Relaxed point defects in Nb4AlSiFe6 (P-3m1)

Each is one defect in a periodic cell, named by the atoms that it adds and removes. Nearby atoms may have rearranged, and its site needn't be the most stable one. Unless it was free, the lattice is the bulk crystal's, which may come from another functional.

One Nb vacancy (Al4Fe24Nb15Si4, net moment 0.8 μB), relaxed in r2SCAN:
47
Lattice="-4.8463 0 8.0413 -4.8463 0 -8.0413 4.8463 -8.394 0" pbc="T T T"
Fe -1.231 -7.683 -5.991
Fe -2.329 -5.588 -5.978
Fe -3.629 -3.464 -5.979
Fe -4.855 -1.432 -5.994
Nb 0.013 -5.621 -4.55
Nb -2.444 -1.363 -4.507
Si -2.401 -4.17 -4.017
Si -4.854 -0.007 -3.997
Nb -2.417 -6.995 -3.485
Nb -4.856 -2.8 -3.484
Fe 0.004 -6.953 -2.006
Fe -3.653 -4.918 -2.043
Fe -1.179 -4.904 -2.007
Fe 1.197 -4.905 -1.99
Fe -2.42 -2.77 -2.005
Fe -6.093 -0.714 -2.01
Fe -3.602 -0.712 -2.008
Fe -1.24 -0.713 -2.007
Nb -4.819 -2.833 -0.473
Nb 0.009 -2.798 -0.487
Nb -2.465 -6.962 -0.442
Nb 2.497 -6.945 -0.425
Al -4.847 -8.369 0.017
Al 0.011 -8.388 0.016
Al -2.447 -4.213 0.026
Al -7.19 -4.173 0.068
Nb 0.026 -5.577 0.505
Nb -7.28 -1.353 0.49
Nb -2.418 -1.406 0.506
Fe -4.801 -5.662 0.55
Fe -3.618 -7.669 2.05
Fe -2.431 -5.624 2.048
Fe -3.788 -3.551 2.026
Fe -1.18 -3.488 2.048
Fe -4.929 -1.485 2.043
Fe -1.231 -7.674 2.053
Fe 1.244 -7.662 2.056
Nb 0.009 -5.589 3.539
Nb -2.435 -1.41 3.518
Si -2.437 -4.189 4.032
Si -4.849 -0.012 4.033
Nb -4.851 -2.802 4.53
Nb -2.431 -6.982 4.566
Fe 0.005 -6.961 6.007
Fe -1.177 -4.915 6.025
Fe -2.43 -2.771 6.034
Fe -3.615 -0.72 6.024

One Fe vacancy (Al4Fe23Nb16Si4, net moment 2.4 μB), relaxed in r2SCAN:
47
Lattice="-4.8463 0 8.0413 -4.8463 0 -8.0413 4.8463 -8.394 0" pbc="T T T"
Al -0.006 -8.39 -8.032
Fe -1.25 -7.68 -6.004
Fe -2.413 -5.626 -6.007
Fe -3.663 -3.481 -6.005
Fe -4.851 -1.427 -6.004
Nb 0.009 -5.604 -4.531
Nb -2.442 -1.423 -4.518
Si 0.008 -8.388 -4.026
Si -2.417 -4.202 -4.022
Nb -2.417 -6.994 -3.513
Nb -4.844 -2.797 -3.514
Fe -0.001 -6.965 -2.027
Fe -3.663 -4.911 -2.033
Fe -1.18 -4.908 -2.035
Fe 1.187 -4.915 -2.04
Fe -2.426 -2.764 -2.034
Fe -6.088 -0.712 -2.022
Fe -3.62 -0.715 -2.014
Fe -1.243 -0.715 -2.031
Nb -2.452 -6.978 -0.523
Nb 2.411 -6.996 -0.512
Nb -4.855 -2.784 -0.486
Nb -0.007 -2.794 -0.5
Al -7.265 -4.201 0
Al -2.43 -4.194 0.007
Al -0.054 -8.36 0.052
Nb -4.849 -5.597 0.51
Nb 0.011 -5.551 0.488
Nb -7.307 -1.431 0.489
Nb -2.444 -1.385 0.505
Fe -3.513 -7.719 2.025
Fe -2.343 -5.69 2.023
Fe -6.03 -3.487 2.035
Fe -3.666 -3.472 2.035
Fe -1.189 -3.478 2.036
Fe 1.213 -7.66 2.05
Fe -4.885 -1.413 2.052
Nb 0.013 -5.573 3.517
Nb -2.428 -1.395 3.527
Si -0.024 -8.377 4.003
Si -2.422 -4.208 4.01
Nb -2.426 -6.994 4.511
Nb -4.844 -2.802 4.517
Fe -0.002 -6.964 6.012
Fe -1.179 -4.91 6.008
Fe -2.424 -2.768 6.006
Fe -3.619 -0.716 5.998

One Al vacancy (Al3Fe24Nb16Si4), relaxed in r2SCAN:
47
Lattice="-4.8463 0 8.0413 -4.8463 0 -8.0413 4.8463 -8.394 0" pbc="T T T"
Fe -1.217 -7.694 -6.094
Fe -4.846 -1.403 -6.092
Fe -2.419 -5.634 -6.008
Fe -3.663 -3.475 -6.007
Nb 0 -5.595 -4.541
Nb -2.419 -1.4 -4.522
Si 0 -8.393 -4.055
Si -2.422 -4.197 -4.021
Nb -2.419 -6.994 -3.52
Nb -4.846 -2.796 -3.528
Fe 0 -6.965 -2.043
Fe -3.663 -4.919 -2.034
Fe -1.182 -4.914 -2.035
Fe 1.182 -4.914 -2.035
Fe -2.419 -2.76 -2.033
Fe -6.089 -0.712 -2.042
Fe -3.604 -0.712 -2.042
Fe -1.217 -0.7 -1.947
Nb -2.436 -7.006 -0.494
Nb 2.436 -7.006 -0.494
Nb -4.846 -2.796 -0.487
Nb 0 -2.772 -0.482
Al -2.423 -4.197 0
Al 2.423 -4.197 0
Al -4.846 0 0
Nb -4.846 -5.621 0.483
Nb 0 -5.598 0.487
Nb -7.282 -1.387 0.494
Nb -2.41 -1.387 0.494
Fe -3.629 -7.694 1.947
Fe -1.243 -7.682 2.042
Fe 1.243 -7.682 2.042
Fe -2.428 -5.634 2.033
Fe -6.028 -3.48 2.035
Fe -3.664 -3.48 2.035
Fe -1.183 -3.475 2.035
Fe -4.846 -1.428 2.043
Nb 0 -5.597 3.528
Nb -2.427 -1.4 3.52
Si -2.425 -4.197 4.021
Si -4.846 -0.001 4.055
Nb -2.427 -6.994 4.521
Nb -4.846 -2.799 4.541
Fe -1.183 -4.919 6.007
Fe -2.428 -2.76 6.008
Fe 0 -6.991 6.092
Fe -3.629 -0.7 6.094

One Si vacancy (Al4Fe24Nb16Si3), relaxed in r2SCAN:
47
Lattice="-4.8463 0 8.0413 -4.8463 0 -8.0413 4.8463 -8.394 0" pbc="T T T"
Al -4.846 -0.001 -7.996
Fe -2.421 -5.633 -6.007
Fe -3.665 -3.476 -6.008
Fe -1.223 -7.691 -5.917
Fe -4.846 -1.41 -5.918
Nb 0 -5.577 -4.511
Nb -2.398 -1.408 -4.516
Si -2.423 -4.197 -4.021
Nb -2.449 -6.985 -3.526
Nb -4.846 -2.817 -3.531
Fe 0 -6.984 -2.124
Fe -6.07 -0.703 -2.124
Fe -3.623 -0.703 -2.124
Fe -3.662 -4.914 -2.03
Fe -1.182 -4.917 -2.034
Fe 1.182 -4.917 -2.034
Fe -2.425 -2.761 -2.034
Fe -1.241 -0.714 -2.019
Nb -2.429 -6.99 -0.505
Nb 2.429 -6.99 -0.505
Nb -4.846 -2.804 -0.515
Nb 0 -2.799 -0.493
Al -2.423 -4.197 0
Al 2.423 -4.197 0
Al -4.846 0.001 -0.046
Nb -4.846 -5.59 0.515
Nb 0 -5.594 0.492
Nb -7.263 -1.403 0.505
Nb -2.429 -1.403 0.505
Fe -1.24 -7.68 2.019
Fe 1.24 -7.68 2.019
Fe -2.425 -5.633 2.034
Fe -6.03 -3.48 2.029
Fe -3.662 -3.48 2.029
Fe -1.182 -3.476 2.033
Fe -4.846 -1.425 2.016
Fe -3.623 -7.691 2.124
Nb 0 -5.602 3.525
Nb -2.448 -1.408 3.526
Si -2.423 -4.197 4.02
Si -4.846 0 4.021
Nb -2.398 -6.985 4.515
Nb -4.846 -2.792 4.516
Fe 0 -6.969 6.026
Fe -1.184 -4.914 6.012
Fe -2.421 -2.761 6.007
Fe -3.606 -0.714 6.022
